Relaxed crystal structures

Zn2Ga2S5 (C2), relaxed in r2SCAN:
{"group": "I2", "cell": {"a": 8.296, "b": 5.321, "c": 8.493, "beta": 91.32}, "sites": [["Zn", "4c", 0.2072, 0, 0.3944], ["Ga", "4c", 0.3981, -0.0265, 0.7957], ["S", "4c", 0.0937, 0.2371, 0.1948], ["S", "4c", 0.1926, 0.7435, 0.8963], ["S", "2b", 0.5, 0.2309, 0]]}

Zn2Al2S5 (I-4m2), relaxed in r2SCAN:
{"group": "I-4m2", "cell": {"a": 3.727, "c": 27.664}, "sites": [["Zn", "4f", 0, 0.5, 0.05], ["Al", "4f", 0, 0.5, 0.8465], ["S", "2a", 0, 0, 0], ["S", "4e", 0, 0, 0.5998], ["S", "4e", 0, 0, 0.1946]]}

Zn2Al2Se5 (P21), relaxed in r2SCAN:
{"group": "P2_1", "cell": {"a": 6.818, "b": 6.462, "c": 10.385, "beta": 109.11}, "sites": [["Zn", "2a", 0.0326, 0, 0.3888], ["Zn", "2a", 0.2369, 0.982, 0.8081], ["Al", "2a", 0.1604, 0.4965, 0], ["Al", "2a", 0.3719, 0.4938, 0.3966], ["Se", "2a", 0.0379, 0.6143, 0.4006], ["Se", "2a", 0.1727, 0.1235, 0.0095], ["Se", "2a", 0.2498, 0.607, 0.8085], ["Se", "2a", 0.3787, 0.1215, 0.3991], ["Se", "2a", 0.4295, 0.6285, 0.1981]]}

Y2Zn2S5 (P-4m2), relaxed in r2SCAN:
{"group": "P-4m2", "cell": {"a": 3.824, "c": 13.011}, "sites": [["Zn", "2g", 0, 0.5, 0.1032], ["Y", "2g", 0, 0.5, 0.6387], ["S", "1a", 0, 0, 0], ["S", "2f", 0.5, 0.5, 0.2065], ["S", "2g", 0, 0.5, 0.4182]]}

Y2Zn2S5 (C2/c), relaxed in r2SCAN:
{"group": "C2/c", "cell": {"a": 13.249, "b": 6.788, "c": 10, "beta": 111.7}, "sites": [["Zn", "8f", 0.9612, 0.1813, 0.0366], ["Y", "8f", 0.3019, -0.0159, 0.6196], ["S", "4e", 0, 0.3482, 0.25], ["S", "8f", 0.1025, 0.1543, 0.9546], ["S", "8f", 0.3049, 0.1718, 0.3725]]}

Zn2Al2Te5 (P21), relaxed in HSEsol:
{"group": "P2_1", "cell": {"a": 7.299, "b": 6.936, "c": 11.115, "beta": 109.2}, "sites": [["Zn", "2a", 0.0341, 0, 0.3899], ["Zn", "2a", 0.2365, 0.9815, 0.8077], ["Al", "2a", 0.1607, 0.4951, 0.0001], ["Al", "2a", 0.3728, 0.4912, 0.3972], ["Te", "2a", 0.0334, 0.6157, 0.4], ["Te", "2a", 0.1831, 0.1166, 0.0148], ["Te", "2a", 0.2557, 0.6066, 0.8062], ["Te", "2a", 0.3779, 0.1131, 0.3899], ["Te", "2a", 0.4332, 0.6396, 0.1985]]}

Zn2Al2Se5 (Cc), relaxed in HSEsol:
{"group": "Cc", "cell": {"a": 6.759, "b": 19.449, "c": 6.794, "beta": 110.22}, "sites": [["Zn", "4a", 0.5, 0.9436, 0], ["Zn", "4a", 0.4999, 0.1544, 0.0201], ["Al", "4a", 0.0064, 0.0507, 0.0065], ["Al", "4a", -0.0005, 0.2496, 0.006], ["Se", "4a", 0.6268, 0.9498, 0.3859], ["Se", "4a", 0.1157, 0.8502, 0.3671], ["Se", "4a", 0.1152, 0.0523, 0.3808], ["Se", "4a", 0.6518, 0.155, 0.3958], ["Se", "4a", 0.1216, 0.2439, 0.3834]]}

Zn2Al2Se5 (P21), relaxed in HSEsol:
{"group": "P2_1", "cell": {"a": 6.812, "b": 6.386, "c": 10.269, "beta": 109.36}, "sites": [["Al", "2a", 0.043, 0.0131, 0.3948], ["Zn", "2a", 0.2473, 0.9966, 0.8088], ["Al", "2a", 0.1626, 0.5, 0.0004], ["Zn", "2a", 0.384, 0.485, 0.3938], ["Se", "2a", 0.0371, 0.6289, 0.4034], ["Se", "2a", 0.1717, 0.1249, 0.0098], ["Se", "2a", 0.2433, 0.6127, 0.7997], ["Se", "2a", 0.3705, 0.1063, 0.3901], ["Se", "2a", 0.4272, 0.6428, 0.1914]]}

Zn2Al2Se5 (C2), relaxed in HSEsol:
{"group": "I2", "cell": {"a": 8.63, "b": 5.524, "c": 8.823, "beta": 91.39}, "sites": [["Zn", "4c", 0.2082, 0, 0.3938], ["Al", "4c", 0.3983, -0.0291, 0.7956], ["Se", "4c", 0.0908, 0.2287, 0.1893], ["Se", "4c", 0.1887, 0.7473, 0.897], ["Se", "2b", 0.5, 0.228, 0]]}

Zn2Al2Se5 (C2), relaxed in r2SCAN:
{"group": "C2", "cell": {"a": 5.627, "b": 27.417, "c": 5.562, "beta": 89.95}, "sites": [["Zn", "2a", 0, 0, 0], ["Zn", "2b", 0, 0.4996, 0.5], ["Zn", "2a", 0, 0.6093, 0], ["Zn", "2b", 0, 0.3052, 0.5], ["Al", "2b", 0, 0.1067, 0.5], ["Al", "2a", 0, 0.2068, 0], ["Al", "2a", 0, 0.8055, 0], ["Al", "2b", 0, 0.9052, 0.5], ["Se", "4c", 0.2508, 0.0558, 0.2529], ["Se", "4c", 0.2492, 0.1591, 0.735], ["Se", "4c", 0.2615, 0.2527, 0.2497], ["Se", "4c", 0.2502, 0.3565, 0.7585], ["Se", "4c", 0.2405, 0.4498, 0.2406]]}

Zn2Al2Se5 (Cmc21), relaxed in r2SCAN:
{"group": "Cmc2_1", "cell": {"a": 19.575, "b": 6.921, "c": 6.476}, "sites": [["Al", "8b", 0.0928, 0.8408, 0], ["Zn", "8b", 0.198, 0.3276, 0.0003], ["Se", "4a", 0, 0.3284, 0.3688], ["Se", "8b", 0.0974, 0.8345, 0.3725], ["Se", "8b", 0.196, 0.331, 0.3826]]}
